Relaxed point defects in GaTi4N3 (P63/mmc)

Each is one defect in a periodic cell, named by the atoms that it adds and removes. Nearby atoms may have rearranged, and its site needn't be the most stable one. Unless it was free, the lattice is the bulk crystal's, which may come from another functional.

O in place of one N atom (Ga18N53OTi72), relaxed in r2SCAN:
144
Lattice="-8.9646 0 0 4.4823 -7.7636 0 0 0 23.0887" pbc="T T T"
O -4.48 -7.762 0.001
N -1.503 -7.762 0.001
N 1.508 -7.762 0.001
N -5.969 -5.185 0
N -2.992 -5.184 0.001
N 0.002 -5.174 0.001
N -7.474 -2.577 0
N -4.48 -2.587 0
N -1.486 -2.577 0.001
Ti -4.48 -5.982 1.295
Ti -1.497 -6.04 1.257
Ti 1.501 -6.04 1.257
Ti -5.982 -3.454 1.251
Ti -2.978 -3.454 1.251
Ti 0.002 -3.444 1.257
Ti -7.42 -0.889 1.295
Ti -4.48 -0.853 1.251
Ti -1.54 -0.889 1.294
N -2.988 -6.901 2.46
N 0.002 -6.9 2.465
N 2.993 -6.901 2.46
N -4.48 -4.307 2.469
N -1.492 -4.312 2.465
N 1.497 -4.312 2.465
N -5.97 -1.726 2.469
N -2.99 -1.726 2.469
N 0.002 -1.721 2.46
Ti -4.48 -7.762 3.593
Ti -1.494 -7.757 3.608
Ti 1.499 -7.757 3.608
Ti -2.982 -5.179 3.608
Ti 0.002 -5.174 3.597
Ti 2.987 -5.179 3.608
Ti -4.48 -2.587 3.585
Ti -1.486 -2.587 3.608
Ti 1.49 -2.587 3.608
Ga -4.481 -6.043 5.774
Ga -1.488 -6.035 5.776
Ga 1.492 -6.035 5.776
Ga 0.002 -3.454 5.776
Ga -5.974 -3.449 5.772
Ga -2.988 -3.449 5.772
Ga -7.474 -0.859 5.774
Ga -4.481 -0.863 5.772
Ga -1.488 -0.859 5.774
Ti -5.975 -5.175 7.943
Ti -2.987 -5.175 7.943
Ti 0.001 -5.175 7.946
Ti -7.469 -2.587 7.943
Ti -4.481 -2.587 7.947
Ti -1.493 -2.587 7.943
Ti -8.963 0.001 7.946
Ti -5.975 0.001 7.943
Ti -2.987 0.001 7.943
N -2.987 -6.9 9.082
N 0.001 -6.901 9.083
N 2.989 -6.9 9.082
N -4.481 -4.313 9.082
N -1.493 -4.312 9.083
N 1.496 -4.312 9.083
N -5.975 -1.724 9.082
N -2.987 -1.724 9.082
N 0.001 -1.725 9.082
Ti -4.481 -6.037 10.288
Ti -1.493 -6.038 10.288
Ti 1.496 -6.038 10.288
Ti -5.975 -3.45 10.288
Ti -2.986 -3.45 10.288
Ti 0.001 -3.449 10.288
Ti -7.469 -0.862 10.288
Ti -4.481 -0.861 10.288
Ti -1.493 -0.862 10.288
N -5.975 -5.175 11.545
N -2.987 -5.175 11.545
N 0.001 -5.175 11.545
N -7.469 -2.587 11.545
N -4.481 -2.587 11.545
N -1.493 -2.587 11.545
N -8.963 0.001 11.545
N -5.975 0.001 11.545
N -2.987 0.001 11.545
Ti -2.986 -6.9 12.802
Ti 0.001 -6.901 12.802
Ti 2.989 -6.9 12.802
Ti -4.481 -4.313 12.802
Ti -1.493 -4.312 12.802
Ti 1.496 -4.312 12.801
Ti -5.975 -1.724 12.802
Ti -2.987 -1.724 12.802
Ti 0.001 -1.725 12.802
N -4.481 -6.037 14.007
N -1.493 -6.038 14.008
N 1.496 -6.038 14.008
N -5.976 -3.45 14.007
N -2.986 -3.45 14.007
N 0.001 -3.449 14.008
N -7.469 -0.862 14.007
N -4.481 -0.861 14.007
N -1.493 -0.862 14.007
Ti -1.493 -7.763 15.146
Ti 1.495 -7.763 15.146
Ti -5.975 -5.175 15.146
Ti -2.987 -5.175 15.146
Ti 0.001 -5.175 15.143
Ti -7.469 -2.587 15.146
Ti -4.481 -2.587 15.143
Ti -1.493 -2.587 15.146
Ti -8.963 0.001 15.144
Ga -2.992 -6.903 17.316
Ga 0.002 -6.899 17.318
Ga 2.994 -6.903 17.316
Ga -4.48 -4.307 17.314
Ga -1.492 -4.313 17.318
Ga 1.494 -4.313 17.318
Ga -5.97 -1.727 17.314
Ga -2.99 -1.726 17.314
Ga 0.002 -1.719 17.316
Ti -4.48 -7.762 19.497
Ti -5.968 -5.174 19.482
Ti -2.992 -5.174 19.482
Ti 0.002 -5.175 19.505
Ti -7.465 -2.582 19.482
Ti -4.48 -2.587 19.493
Ti -1.496 -2.582 19.482
Ti -5.976 -0.004 19.482
Ti -2.984 -0.004 19.482
N -4.48 -6.04 20.63
N -1.488 -6.035 20.622
N 1.493 -6.035 20.621
N 0.002 -3.453 20.621
N -5.975 -3.45 20.625
N -2.985 -3.45 20.625
N -7.471 -0.86 20.63
N -4.48 -0.861 20.625
N -1.489 -0.86 20.631
Ti -2.938 -6.872 21.795
Ti 0.002 -6.909 21.839
Ti 2.942 -6.872 21.795
Ti -4.48 -4.317 21.833
Ti -1.5 -4.307 21.839
Ti 1.504 -4.308 21.839
Ti 0.002 -1.78 21.795
Ti -5.979 -1.721 21.833
Ti -2.981 -1.721 21.832

One N vacancy (Ga18N53Ti72), relaxed in r2SCAN:
143
Lattice="-8.9646 0 0 4.4823 -7.7636 0 0 0 23.0887" pbc="T T T"
N -2.994 -5.186 0
N 0 -5.176 0.003
N 2.994 -5.186 0
N -1.488 -2.578 0
N 1.488 -2.578 0
N -5.988 0 0
N -2.977 0 0
Ti -5.988 -3.457 1.242
Ti -2.976 -3.457 1.242
Ti -4.482 -0.849 1.242
Ti -4.482 -5.973 1.277
Ti -1.5 -6.042 1.258
Ti 1.5 -6.042 1.258
Ti 0 -3.443 1.258
Ti -7.414 -0.895 1.277
Ti -1.55 -0.895 1.277
N -2.988 -6.901 2.452
N 0 -6.901 2.465
N 2.988 -6.901 2.452
N -4.482 -4.312 2.462
N -1.494 -4.313 2.465
N 1.494 -4.313 2.465
N -5.976 -1.726 2.462
N -2.989 -1.726 2.462
N 0 -1.726 2.452
Ti -1.496 -7.759 3.608
Ti 1.496 -7.759 3.608
Ti -2.985 -5.18 3.608
Ti 0 -5.176 3.596
Ti 2.985 -5.18 3.608
Ti -4.482 -2.588 3.589
Ti -1.489 -2.589 3.608
Ti 1.489 -2.589 3.608
Ti 0 0 3.57
Ga -4.482 -6.046 5.769
Ga -1.492 -6.037 5.772
Ga 1.492 -6.037 5.772
Ga 0 -3.453 5.772
Ga -5.967 -3.445 5.77
Ga -2.998 -3.445 5.77
Ga -7.477 -0.859 5.769
Ga -4.482 -0.874 5.77
Ga -1.487 -0.859 5.769
Ti -2.988 -5.176 7.941
Ti 0 -5.176 7.946
Ti 2.988 -5.176 7.941
Ti -4.482 -2.588 7.946
Ti -1.494 -2.588 7.941
Ti 1.494 -2.588 7.941
Ti -5.977 0 7.941
Ti -2.988 0 7.941
Ti 0 0 7.944
N -2.988 -6.901 9.081
N 0 -6.902 9.08
N 2.988 -6.901 9.081
N -4.482 -4.314 9.081
N -1.495 -4.313 9.08
N 1.495 -4.313 9.08
N -5.977 -1.725 9.081
N -2.988 -1.725 9.081
N 0 -1.725 9.081
Ti -4.482 -6.038 10.287
Ti -1.494 -6.038 10.286
Ti 1.494 -6.038 10.286
Ti -5.977 -3.451 10.287
Ti -2.988 -3.451 10.287
Ti 0 -3.45 10.286
Ti -7.47 -0.863 10.287
Ti -4.482 -0.862 10.287
Ti -1.495 -0.863 10.287
N -2.988 -5.176 11.544
N 0 -5.176 11.544
N 2.988 -5.176 11.544
N -4.482 -2.588 11.544
N -1.494 -2.588 11.544
N 1.494 -2.588 11.544
N -5.976 0 11.544
N -2.988 0 11.544
N 0 0 11.544
Ti -2.988 -6.901 12.801
Ti 0 -6.902 12.801
Ti 2.988 -6.901 12.801
Ti -4.482 -4.313 12.802
Ti -1.495 -4.313 12.801
Ti 1.495 -4.313 12.801
Ti -5.977 -1.725 12.802
Ti -2.988 -1.725 12.802
Ti 0 -1.726 12.801
N -4.482 -6.038 14.008
N -1.495 -6.039 14.008
N 1.495 -6.039 14.008
N -5.977 -3.451 14.008
N -2.988 -3.451 14.008
N 0 -3.45 14.008
N -7.47 -0.863 14.008
N -4.482 -0.862 14.008
N -1.494 -0.863 14.008
Ti -2.988 -5.176 15.148
Ti 0 -5.176 15.143
Ti 2.988 -5.176 15.148
Ti -4.482 -2.588 15.143
Ti -1.494 -2.588 15.148
Ti 1.494 -2.588 15.148
Ti -5.977 0 15.148
Ti -2.988 0 15.148
Ti 0 0 15.144
Ga -2.995 -6.905 17.32
Ga 0 -6.89 17.319
Ga 2.995 -6.905 17.32
Ga -4.482 -4.31 17.316
Ga -1.484 -4.319 17.319
Ga 1.484 -4.319 17.319
Ga -5.974 -1.727 17.316
Ga -2.991 -1.727 17.316
Ga 0 -1.717 17.32
Ti -5.972 -5.175 19.481
Ti -2.993 -5.175 19.481
Ti 0 -5.176 19.5
Ti -7.467 -2.584 19.481
Ti -4.482 -2.588 19.493
Ti -1.497 -2.584 19.481
Ti -5.978 -0.005 19.481
Ti -2.986 -0.005 19.481
Ti 0 0 19.518
N -4.482 -6.038 20.636
N -1.494 -6.038 20.627
N 1.494 -6.038 20.627
N -5.976 -3.45 20.623
N -2.988 -3.45 20.623
N 0 -3.451 20.627
N -7.47 -0.863 20.636
N -4.482 -0.863 20.623
N -1.495 -0.863 20.636
Ti -2.932 -6.869 21.812
Ti 0 -6.915 21.847
Ti 2.932 -6.869 21.812
Ti -4.482 -4.32 21.831
Ti -1.506 -4.306 21.847
Ti 1.506 -4.306 21.847
Ti 0 -1.79 21.812
Ti -5.983 -1.722 21.831
Ti -2.982 -1.722 21.831
N -4.482 -2.588 23.086
